Relaxed structures from a DFT study of the aqueous equilibrium [Ru(C2H5O7P2)(H2O)4] ⇌ [Ru(C2H5O7P2)(OH)(H2O)3]⁻ + H⁺; ligand, in any protonation state: 1-hydroxyethane-1,1-diphosphonate

They can include metastable forms and fragments. Learned potentials proposed many of the starting structures.

A dissolved species (2 C, 12 H, 11 O, 2 P and 1 Ru atoms, charge -1, doublet), relaxed in B3LYP-D4 in a continuum of water:
28
pbc="F F F"
Ru 1.626 0.66 -0.386
O 0.408 -0.576 -1.42
P -1.137 -0.371 -1.588
O -1.678 -1.287 -2.648
O -1.468 1.117 -1.743
C -1.871 -0.811 0.085
C -2.518 -2.192 0.108
O -2.87 0.178 0.404
P -0.578 -0.677 1.393
O 0.189 0.63 1.152
O 0.276 -1.905 1.528
O -1.409 -0.513 2.757
H -2.929 -2.411 1.106
H -1.785 -2.971 -0.144
H -3.335 -2.231 -0.626
O 2.519 -1.126 0.344
O 2.975 0.7 -1.788
O 2.807 1.878 0.865
O 0.689 2.37 -1.178
H -2.659 0.967 -0.133
H -2.119 0.151 2.693
H 3.243 -0.966 0.971
H 1.794 -1.579 0.864
H 2.908 1.531 -2.286
H 2.902 2.802 0.576
H 3.708 1.554 1.032
H 0.55 3.056 -0.505
H -0.237 2.024 -1.432

A dissolved species (2 C, 12 H, 11 O, 2 P and 1 Ru atoms, charge -1, doublet), relaxed in B3LYP-D4 in a continuum of water:
28
pbc="F F F"
Ru 1.682 0.604 -0.447
O 0.411 -0.589 -1.466
P -1.128 -0.33 -1.617
O -1.711 -1.23 -2.667
O -1.407 1.168 -1.774
C -1.86 -0.736 0.065
C -2.56 -2.091 0.098
O -2.817 0.291 0.392
P -0.549 -0.651 1.359
O 0.263 0.627 1.11
O 0.258 -1.911 1.483
O -1.357 -0.458 2.733
H -1.862 -2.899 -0.16
H -3.387 -2.099 -0.626
H -2.969 -2.292 1.101
O 2.517 -1.211 0.281
O 3.017 0.598 -1.861
O 2.934 1.795 0.765
O 0.8 2.343 -1.236
H -2.585 1.068 -0.153
H -2.03 0.245 2.687
H 3.246 -1.075 0.909
H 1.778 -1.64 0.803
H 2.963 1.425 -2.367
H 3.27 1.354 1.565
H 2.531 2.627 1.067
H 0.695 3.037 -0.565
H -0.141 2.032 -1.48

A dissolved species (2 C, 10 H, 10 O, 2 P and 1 Ru atoms, charge -1, doublet), relaxed in B3LYP-D4 in a continuum of water:
25
pbc="F F F"
Ru 0.342 -1.526 1.465
O 1.625 -0.489 0.208
P 1.31 0.009 -1.208
O 2.485 0.516 -1.966
O 0.616 -1.254 -1.958
C -0.069 1.239 -1.135
C 0.487 2.665 -1.111
O -0.839 1.022 -2.335
P -1.195 0.953 0.329
O -1.15 -0.615 0.593
O -0.644 1.704 1.525
O -2.571 1.311 -0.162
H 1.19 2.803 -0.277
H 1.014 2.873 -2.053
H -0.334 3.39 -0.997
O 0.129 -3.059 0.02
O -0.337 -2.66 2.857
O 0.649 -0.02 2.902
H 0.163 0.781 2.507
H -0.654 -3.52 2.532
H -0.741 -3.491 0.048
H -1.775 1.17 -2.101
H -0.094 -0.958 -2.563
H 0.203 -0.228 3.741
H 0.191 -2.619 -0.861

A dissolved species (2 C, 8 H, 9 O, 2 P and 1 Ru atoms, charge -1, doublet), relaxed in B3LYP-D4 in a continuum of water:
22
pbc="F F F"
Ru -1.751 -0.816 0.482
O -1.365 1.057 -0.329
P -0.011 1.769 -0.108
O 0.152 3.058 -0.83
O 0.174 2.026 1.468
C 1.306 0.533 -0.536
C 2.685 1.031 -0.117
O 1.319 0.354 -1.959
P 0.882 -1.089 0.264
O -0.326 -1.615 -0.635
O 0.075 -0.74 1.557
O 2.048 -2 0.371
H 2.753 1.129 0.975
H 2.89 2.011 -0.572
H 3.451 0.317 -0.453
O -3.531 -0.928 -0.643
O -2.372 -2.289 1.546
H 0.144 1.171 1.952
H -3.523 -0.432 -1.48
H -3.823 -1.829 -0.868
H 0.504 -0.1 -2.233
H -1.684 -2.619 2.149

A dissolved species (2 C, 8 H, 9 O, 2 P and 1 Ru atoms, charge -1, doublet), relaxed in B3LYP-D4 in a continuum of water:
22
pbc="F F F"
Ru -1.748 -0.816 0.358
O -1.297 1.067 -0.392
P 0.062 1.746 -0.105
O 0.276 3.049 -0.786
O 0.197 1.957 1.483
C 1.368 0.493 -0.521
C 2.741 0.951 -0.04
O 1.429 0.351 -1.946
P 0.883 -1.139 0.222
O -0.306 -1.614 -0.732
O 0.041 -0.805 1.496
O 2.024 -2.079 0.343
H 2.773 1.02 1.055
H 2.982 1.938 -0.462
H 3.504 0.23 -0.368
O -3.423 -0.925 -0.938
O -2.461 -2.27 1.385
H 0.135 1.088 1.94
H -4.144 -1.494 -0.616
H -3.83 -0.067 -1.147
H 0.615 -0.073 -2.264
H -1.82 -2.609 2.033

A dissolved species (2 C, 12 H, 11 O, 2 P and 1 Ru atoms, charge -1, doublet), relaxed in B3LYP-D4 in a continuum of water:
28
pbc="F F F"
Ru -1.003 -0.189 1.76
O 0.209 -1.435 0.516
P 0.333 -1.383 -0.996
O 1.084 -2.484 -1.665
O -1.206 -1.32 -1.505
C 1.105 0.22 -1.539
C 0.499 0.696 -2.866
O 2.514 -0.008 -1.683
P 0.934 1.545 -0.259
O -0.408 1.376 0.434
O 2.023 1.155 0.878
O 1.231 2.879 -0.851
H 1.086 1.543 -3.248
H -0.544 1.019 -2.74
H 0.527 -0.115 -3.61
O 0.688 0.121 2.997
O -1.45 -1.739 2.874
O -2.73 -0.504 0.574
O -2.051 1.098 2.802
H -1.524 1.42 3.549
H -2.3 -2.111 2.59
H -2.434 -0.768 -0.326
H 1.417 0.442 2.419
H 2.953 1.265 0.618
H 2.636 -0.865 -2.128
H -3.25 0.31 0.461
H 1.004 -0.705 3.399
H -1.346 -1.464 -2.456

A dissolved species (2 C, 12 H, 11 O, 2 P and 1 Ru atoms, charge -1, doublet), relaxed in B3LYP-D4 in a continuum of water:
28
pbc="F F F"
Ru -1.003 -0.126 1.741
O 0.165 -1.396 0.481
P 0.29 -1.325 -1.03
O 1.012 -2.435 -1.716
O -1.245 -1.21 -1.537
C 1.112 0.262 -1.55
C 0.488 0.808 -2.841
O 2.505 -0.021 -1.748
P 1.034 1.549 -0.225
O -0.313 1.443 0.469
O 2.1 1.05 0.891
O 1.416 2.881 -0.772
H 1.099 1.64 -3.214
H -0.536 1.171 -2.672
H 0.457 0.022 -3.612
O 0.704 0.062 2.989
O -1.665 -1.694 2.717
O -2.728 -0.251 0.516
O -1.902 1.186 2.886
H -2.779 1.394 2.525
H -1.053 -1.958 3.421
H -3.367 -0.889 0.874
H 1.444 0.357 2.41
H 3.035 1.114 0.631
H 2.575 -0.899 -2.162
H -2.447 -0.616 -0.355
H 0.988 -0.785 3.372
H -1.388 -1.332 -2.491

A dissolved species (2 C, 12 H, 11 O, 2 P and 1 Ru atoms, charge -1, doublet), relaxed in B3LYP-D4 in a continuum of water:
28
pbc="F F F"
Ru -0.025 -1.775 0.538
O -0.773 -0.849 -1.09
P 0.011 0.194 -1.962
O 1.481 -0.212 -2.092
O -0.723 0.462 -3.244
C 0.08 1.753 -0.916
C -0.921 2.814 -1.36
O 1.412 2.295 -1.018
P -0.166 1.332 0.863
O 0.694 0.099 1.17
O -1.608 1.22 1.265
O 0.462 2.578 1.656
H -0.713 3.109 -2.398
H -0.85 3.706 -0.719
H -1.949 2.429 -1.306
O -1.888 -1.405 1.474
O 1.838 -2.102 -0.399
O -0.578 -3.547 -0.054
O 0.721 -2.597 2.336
H 1.988 1.558 -1.303
H 1.342 2.836 1.326
H -1.991 -0.409 1.448
H -2.636 -1.77 0.973
H 2.582 -1.924 0.199
H 1.864 -1.373 -1.11
H -1.532 -3.679 0.067
H 1.654 -2.395 2.523
H 0.225 -2.347 3.134

A dissolved species (2 C, 12 H, 11 O, 2 P and 1 Ru atoms, charge -1, doublet), relaxed in B3LYP-D4 in a continuum of water:
28
pbc="F F F"
Ru -0.078 -1.739 0.525
O -0.806 -0.794 -1.103
P -0.011 0.257 -1.952
O 1.466 -0.136 -2.054
O -0.719 0.528 -3.248
C 0.026 1.81 -0.896
C -0.981 2.863 -1.347
O 1.353 2.368 -0.976
P -0.243 1.371 0.875
O 0.616 0.137 1.182
O -1.691 1.254 1.256
O 0.373 2.611 1.689
H -0.76 3.169 -2.38
H -0.929 3.751 -0.698
H -2.004 2.467 -1.311
O -1.991 -1.377 1.38
O 1.821 -2.001 -0.342
O -0.738 -3.482 -0.045
O 0.675 -2.578 2.308
H 1.942 1.638 -1.249
H 1.257 2.873 1.374
H -2.071 -1.7 2.292
H -2.064 -0.38 1.431
H 1.83 -1.304 -1.088
H 1.937 -2.864 -0.772
H -0.034 -4.021 -0.442
H 1.618 -2.401 2.47
H 0.207 -2.319 3.121

A dissolved species (2 C, 10 H, 10 O, 2 P and 1 Ru atoms, charge -1, quartet), relaxed in B3LYP-D4 in a continuum of water:
25
pbc="F F F"
Ru -0.183 -1.647 1.082
O 0.97 -1.112 -0.47
P 0.621 -0.305 -1.743
O 1.791 0.011 -2.607
O -0.451 -1.234 -2.498
C -0.291 1.218 -1.254
C 0.706 2.25 -0.72
O -0.888 1.715 -2.465
P -1.679 0.885 -0.019
O -1.688 -0.681 0.213
O -1.358 1.596 1.279
O -2.936 1.289 -0.748
H 0.174 3.158 -0.404
H 1.261 1.856 0.142
H 1.425 2.516 -1.508
O -1.319 -2.288 2.474
O 1.43 -2.783 1.863
O 0.587 0.201 2.415
H 1.58 -3.661 1.473
H 1.446 0.503 2.081
H -0.857 -2.799 3.161
H 2.295 -2.337 1.878
H -1.855 1.697 -2.318
H -0.699 -0.91 -3.38
H -0.083 0.863 2.074

A dissolved species (2 C, 8 H, 9 O, 2 P and 1 Ru atoms, charge -1, quartet), relaxed in B3LYP-D4 in a continuum of water:
22
pbc="F F F"
Ru -1.705 0.838 -0.687
O -0.198 1.471 0.487
P 0.771 0.624 1.359
O -0.116 -0.195 2.406
O 1.806 1.41 2.074
C 1.441 -0.659 0.217
C 2.482 -0.049 -0.725
O 2.023 -1.67 1.051
P 0.006 -1.399 -0.716
O -0.403 -0.265 -1.745
O -1.173 -1.438 0.277
O 0.437 -2.676 -1.359
H 2.823 -0.807 -1.448
H 3.35 0.298 -0.146
H 2.068 0.801 -1.284
O -3.159 0.376 -1.817
O -3.067 1.971 0.476
H -2.927 -0.214 -2.554
H -2.995 1.852 1.439
H 2.321 -2.399 0.483
H -0.716 -0.8 1.893
H -3.07 2.931 0.318

A dissolved species (2 C, 12 H, 11 O, 2 P and 1 Ru atoms, charge -1, quartet), relaxed in B3LYP-D4 in a continuum of water:
28
pbc="F F F"
Ru 1.195 -1.102 -2.015
O 0.377 -1.223 -0.147
P 0.374 -0.326 1.087
O 0.946 -1.275 2.24
O 1.157 0.954 0.969
C -1.359 0.064 1.589
C -2.237 -1.184 1.562
O -1.31 0.529 2.948
P -2.071 1.387 0.493
O -3.396 1.839 1.014
O -2.012 0.889 -0.934
O -1.026 2.603 0.703
H -2.312 -1.588 0.544
H -1.817 -1.96 2.219
H -3.247 -0.932 1.918
O 2.137 -2.791 -1.743
O 0.078 0.666 -2.364
O 1.791 -1.024 -3.837
O 2.906 0.399 -1.071
H 1.032 -0.847 3.11
H -0.884 1.401 2.991
H -0.092 2.279 0.678
H 3.092 -2.65 -1.639
H -0.761 0.767 -1.787
H 0.601 1.472 -2.226
H 1.417 -0.257 -4.304
H 2.403 0.771 -0.306
H 3.018 1.139 -1.689

A dissolved species (2 C, 10 H, 10 O, 2 P and 1 Ru atoms, charge -1, quartet), relaxed in B3LYP-D4 in a continuum of water:
25
pbc="F F F"
Ru -0.078 -1.638 0.968
O 1.015 -1.061 -0.612
P 0.606 -0.253 -1.866
O 1.734 0.07 -2.782
O -0.497 -1.183 -2.573
C -0.286 1.267 -1.328
C 0.731 2.303 -0.847
O -0.952 1.76 -2.505
P -1.6 0.927 -0.017
O -1.613 -0.643 0.188
O -1.194 1.612 1.272
O -2.895 1.358 -0.661
H 0.212 3.209 -0.504
H 1.332 1.912 -0.014
H 1.408 2.573 -1.671
O -1.169 -2.307 2.383
O 1.579 -2.789 1.613
O 0.797 0.188 2.275
H 2.097 -2.417 2.348
H 0.078 0.84 2.028
H -0.709 -2.899 3.003
H 1.422 -3.724 1.827
H -1.908 1.759 -2.296
H -0.783 -0.86 -3.444
H 0.671 -0.003 3.217

A dissolved species (2 C, 12 H, 11 O, 2 P and 1 Ru atoms, charge -1, quartet), relaxed in B3LYP-D4 in a continuum of water:
28
pbc="F F F"
Ru -0.24 1.77 0.321
O 0.664 0.661 -1.048
P 0.199 -0.666 -1.77
O -1.244 -0.519 -2.237
O 1.215 -1.063 -2.798
C 0.084 -1.968 -0.414
C 1.181 -3.025 -0.521
O -1.201 -2.607 -0.536
P 0.101 -1.196 1.26
O -0.854 0.014 1.219
O 1.476 -0.932 1.786
O -0.587 -2.291 2.207
H 2.176 -2.568 -0.434
H 1.112 -3.532 -1.494
H 1.07 -3.776 0.276
O 0.371 3.553 -0.686
O -2.291 1.627 -1.09
O 2.011 1.708 1.5
O -1.052 2.832 1.686
H -1.745 -2.022 -1.101
H -1.417 -2.648 1.84
H 1.124 4.024 -0.29
H -0.322 4.219 -0.835
H -2.287 2.36 -1.725
H -2.003 0.824 -1.611
H 1.952 0.742 1.711
H 1.91 2.159 2.352
H -1.404 2.318 2.432

A dissolved species (2 C, 12 H, 11 O, 2 P and 1 Ru atoms, charge -1, quartet), relaxed in B3LYP-D4 in a continuum of water:
28
pbc="F F F"
Ru -0.287 1.8 0.21
O 0.666 0.626 -1.065
P 0.254 -0.742 -1.74
O -1.147 -0.617 -2.326
O 1.347 -1.198 -2.66
C 0.019 -1.97 -0.324
C 1.047 -3.101 -0.357
O -1.299 -2.525 -0.457
P 0.082 -1.104 1.301
O -0.877 0.098 1.226
O 1.49 -0.82 1.725
O -0.67 -2.068 2.342
H 2.069 -2.711 -0.267
H 0.963 -3.65 -1.306
H 0.866 -3.805 0.471
O 0.305 3.527 -0.897
O -2.294 1.515 -1.238
O 1.943 1.839 1.434
O -1.144 2.93 1.489
H -1.757 -1.98 -1.129
H -0.136 -2.823 2.644
H 1.019 4.057 -0.503
H -0.401 4.151 -1.135
H -2.319 2.233 -1.89
H -1.965 0.716 -1.739
H 1.918 0.873 1.648
H 1.808 2.29 2.281
H -1.5 2.459 2.261
